Relaxed surfaces of LaTbNi2Si4 (Amm2)

Miller indices refer to the conventional cell with roughly a = 4.0 Å, b = 4.1 Å, c = 16.5 Å. A slab's termination, or an adsorbate's site, needn't be the most stable one. Unless it was free, the lattice is the bulk crystal's, which may come from another functional.

A (011) slab with H added as an adsorbate (HLa4Ni8Si16Tb4), relaxed in RPBE with the first 16 atoms held:
33
Lattice="8.158 0 0 0 8.5778 0 0 0 22.8494" pbc="T T F"
La 0 6.686 6.644
La 4.079 6.686 6.644
Si 2.04 4.447 7.171
Si 6.119 4.447 7.171
Ni 0 3.409 7.527
Ni 4.079 3.409 7.527
Si 0 1.138 7.792
Si 4.079 1.138 7.792
Si 2.04 8.444 8.303
Si 6.119 8.444 8.303
Ni 2.04 6.154 8.892
Ni 6.119 6.154 8.892
Si 0 5.008 9.178
Si 4.079 5.008 9.178
Tb 2.04 2.746 9.744
Tb 6.119 2.746 9.744
La 0 7.929 10.611
La 4.079 7.895 10.665
Si 2.041 5.533 11.18
Si 6.117 5.533 11.18
Ni 0 4.387 11.43
Ni 4.079 4.373 11.432
Si 0 2.153 11.971
Si 4.079 2.2 12.113
Si 2.054 0.918 12.605
Si 6.104 0.918 12.605
Ni 2.071 7.13 12.904
Ni 6.087 7.13 12.904
Si 0 6.11 13.114
Si 4.079 5.955 13.23
Tb 1.833 3.867 13.661
Tb 6.325 3.867 13.661
H 0 3.526 14.859

A (011) slab with H added as an adsorbate (HLa4Ni8Si16Tb4), relaxed in RPBE with the first 16 atoms held:
33
Lattice="8.158 0 0 0 8.5778 0 0 0 22.8494" pbc="T T F"
Tb 2.04 3.885 6.818
Tb 6.119 3.885 6.818
Si 0 6.043 7.082
Si 4.079 6.043 7.082
Ni 2.04 7.124 7.438
Ni 6.119 7.124 7.438
Si 2.04 0.908 7.729
Si 6.119 0.908 7.729
Si 0 2.164 8.316
Si 4.079 2.164 8.316
Ni 0 4.41 8.878
Ni 4.079 4.41 8.878
Si 2.04 5.521 9.156
Si 6.119 5.521 9.156
La 0 7.875 9.744
La 4.079 7.875 9.744
Tb 2.04 2.664 10.572
Tb 6.119 2.694 10.616
Si 0.009 5.006 11.171
Si 4.07 5.006 11.171
Ni 2.039 6.2 11.432
Ni 6.118 6.175 11.423
Si 2.04 8.463 12.02
Si 6.119 8.403 12.105
Si 4.093 1.135 12.53
Si 8.144 1.135 12.529
Ni 4.101 3.404 12.811
Ni 8.137 3.403 12.811
Si 2.04 4.419 13.04
Si 6.119 4.504 13.135
La 0.125 6.707 13.839
La 3.954 6.707 13.839
H 2.04 6.993 15.16

A (011) slab with H added as an adsorbate (HLa4Ni8Si16Tb4), relaxed in RPBE with the first 16 atoms held:
33
Lattice="8.158 0 0 0 8.5778 0 0 0 22.8494" pbc="T T F"
La 0 6.686 6.644
La 4.079 6.686 6.644
Si 2.04 4.447 7.171
Si 6.119 4.447 7.171
Ni 0 3.409 7.527
Ni 4.079 3.409 7.527
Si 0 1.138 7.792
Si 4.079 1.138 7.792
Si 2.04 8.444 8.303
Si 6.119 8.444 8.303
Ni 2.04 6.154 8.892
Ni 6.119 6.154 8.892
Si 0 5.008 9.178
Si 4.079 5.008 9.178
Tb 2.04 2.746 9.744
Tb 6.119 2.746 9.744
La 0 7.906 10.658
La 4.079 7.907 10.652
Si 2.067 5.538 11.139
Si 6.092 5.538 11.139
Ni 0 4.434 11.447
Ni 4.079 4.356 11.435
Si 0 2.182 12.042
Si 4.079 2.14 12.059
Si 2.041 0.895 12.63
Si 6.117 0.895 12.629
Ni 2.042 7.09 12.922
Ni 6.116 7.09 12.922
Si 4.079 5.999 13.217
Si 0 6.089 13.284
Tb 2.012 3.883 13.517
Tb 6.146 3.883 13.517
H 0 4.823 14.42
